Relaxed crystal structures

LaHfCoSi (P4/nmm), relaxed in r2SCAN:
{"group": "P4/nmm", "origin": 2, "cell": {"a": 4.46, "c": 9.303}, "sites": [["La", "2c", 0.25, 0.25, 0.3169], ["Hf", "2a", 0.75, 0.25, 0], ["Co", "2c", 0.25, 0.25, 0.8679], ["Si", "2c", 0.25, 0.25, 0.6405]]}

LaHfCoSi (Amm2), relaxed in r2SCAN:
{"group": "Amm2", "cell": {"a": 4.285, "b": 4.253, "c": 18.417}, "sites": [["Co", "2b", 0.5, 0, 0], ["Co", "2a", 0, 0, 0.5026], ["Hf", "2a", 0, 0, 0.0912], ["Hf", "2b", 0.5, 0, 0.589], ["Si", "2a", 0, 0, 0.9388], ["La", "2b", 0.5, 0, 0.3837], ["Si", "2b", 0.5, 0, 0.1957], ["La", "2a", 0, 0, 0.7492]]}

LaHfCoSi (P21/m), relaxed in r2SCAN:
{"group": "P2_1/m", "cell": {"a": 6.313, "b": 3.985, "c": 13.351, "beta": 79.24}, "sites": [["Co", "2e", 0.834, 0.75, 0.0307], ["Si", "2e", 0.1896, 0.75, 0.0555], ["Hf", "2e", 0.4597, 0.25, 0.103], ["Hf", "2e", -0.0576, 0.25, 0.1621], ["Si", "2e", 0.6409, 0.75, 0.2033], ["Co", "2e", 0.2598, 0.75, 0.2241], ["La", "2e", 0.4921, 0.25, 0.368], ["La", "2e", 0.0025, 0.75, 0.3655]]}

LaHfCoSi (Pmm2), relaxed in r2SCAN:
{"group": "Pmm2", "cell": {"a": 4.485, "b": 4.281, "c": 88.614}, "sites": [["Co", "1c", 0.5, 0, 0], ["Co", "1b", 0, 0.5, 0], ["Co", "1c", 0.5, 0, 0.0357], ["Co", "1b", 0, 0.5, 0.0357], ["Co", "1c", 0.5, 0, 0.0722], ["Co", "1b", 0, 0.5, 0.0722], ["Co", "1c", 0.5, 0, 0.1085], ["Co", "1b", 0, 0.5, 0.1085], ["Co", "1c", 0.5, 0, 0.145], ["Co", "1b", 0, 0.5, 0.145], ["Co", "1c", 0.5, 0, 0.1814], ["Co", "1b", 0, 0.5, 0.1814], ["Co", "1c", 0.5, 0, 0.2178], ["Co", "1b", 0, 0.5, 0.2177], ["Co", "1c", 0.5, 0, 0.2541], ["Co", "1b", 0, 0.5, 0.2541], ["Co", "1c", 0.5, 0, 0.2906], ["Co", "1b", 0, 0.5, 0.2905], ["Co", "1c", 0.5, 0, 0.3264], ["Co", "1b", 0, 0.5, 0.327], ["Hf", "1a", 0, 0, 0.0175], ["Hf", "1d", 0.5, 0.5, 0.0176], ["Hf", "1a", 0, 0, 0.0539], ["Hf", "1d", 0.5, 0.5, 0.054], ["Hf", "1a", 0, 0, 0.0904], ["Hf", "1d", 0.5, 0.5, 0.0904], ["Hf", "1a", 0, 0, 0.1268], ["Hf", "1d", 0.5, 0.5, 0.1268], ["Hf", "1a", 0, 0, 0.1632], ["Hf", "1d", 0.5, 0.5, 0.1632], ["Hf", "1a", 0, 0, 0.1996], ["Hf", "1d", 0.5, 0.5, 0.1996], ["Hf", "1a", 0, 0, 0.236], ["Hf", "1d", 0.5, 0.5, 0.236], ["Hf", "1a", 0, 0, 0.2724], ["Hf", "1d", 0.5, 0.5, 0.2723], ["Hf", "1a", 0, 0, 0.3088], ["Hf", "1d", 0.5, 0.5, 0.3087], ["Hf", "1a", 0, 0, 0.3453], ["Hf", "1d", 0.5, 0.5, 0.3452], ["Si", "1c", 0.5, 0, 0.3666], ["La", "1b", 0, 0.5, 0.3773], ["La", "1c", 0.5, 0, 0.405], ["Si", "1b", 0, 0.5, 0.415], ["Si", "1a", 0, 0, 0.4311], ["La", "1d", 0.5, 0.5, 0.4409], ["La", "1a", 0, 0, 0.4684], ["Si", "1d", 0.5, 0.5, 0.4781], ["Si", "1c", 0.5, 0, 0.4946], ["La", "1b", 0, 0.5, 0.5043], ["La", "1c", 0.5, 0, 0.5318], ["Si", "1b", 0, 0.5, 0.5416], ["Si", "1a", 0, 0, 0.5579], ["La", "1d", 0.5, 0.5, 0.5677], ["La", "1a", 0, 0, 0.5952], ["Si", "1d", 0.5, 0.5, 0.605], ["Si", "1c", 0.5, 0, 0.6214], ["La", "1b", 0, 0.5, 0.6311], ["La", "1c", 0.5, 0, 0.6587], ["Si", "1b", 0, 0.5, 0.6685], ["Si", "1a", 0, 0, 0.6848], ["La", "1d", 0.5, 0.5, 0.6947], ["La", "1a", 0, 0, 0.722], ["Si", "1d", 0.5, 0.5, 0.7319], ["Si", "1c", 0.5, 0, 0.7481], ["La", "1b", 0, 0.5, 0.7579], ["La", "1c", 0.5, 0, 0.7855], ["Si", "1b", 0, 0.5, 0.7952], ["Si", "1a", 0, 0, 0.8116], ["La", "1d", 0.5, 0.5, 0.8214], ["La", "1a", 0, 0, 0.8489], ["Si", "1d", 0.5, 0.5, 0.8587], ["Si", "1c", 0.5, 0, 0.8751], ["La", "1b", 0, 0.5, 0.8848], ["La", "1c", 0.5, 0, 0.9124], ["Si", "1b", 0, 0.5, 0.9222], ["Si", "1a", 0, 0, 0.9384], ["La", "1d", 0.5, 0.5, 0.9484], ["La", "1a", 0, 0, 0.976], ["Si", "1d", 0.5, 0.5, 0.9864]]}

LaHfCoSi (P21/m), relaxed in r2SCAN:
{"group": "P2_1/m", "cell": {"a": 6.357, "b": 3.907, "c": 26.728, "beta": 99.58}, "sites": [["La", "2e", 0.0456, 0.25, 0.4422], ["La", "2e", -0.0719, 0.25, 0.6852], ["La", "2e", 0.58, 0.25, 0.319], ["La", "2e", 0.4517, 0.25, 0.5559], ["Hf", "2e", 0.1417, 0.25, 0.2129], ["Hf", "2e", 0.4414, 0.25, 0.9189], ["Hf", "2e", 0.626, 0.25, 0.1841], ["Hf", "2e", 0.9623, 0.25, 0.9487], ["Co", "2e", 0.1782, 0.25, 0.7556], ["Co", "2e", 0.3602, 0.25, 0.0169], ["Co", "2e", 0.7456, 0.25, 0.8518], ["Co", "2e", 0.9285, 0.25, 0.1156], ["Si", "2e", 0.1011, 0.25, 0.8404], ["Si", "2e", 0.289, 0.25, 0.1034], ["Si", "2e", 0.558, 0.25, 0.7655], ["Si", "2e", 0.7356, 0.25, 0.0286]]}
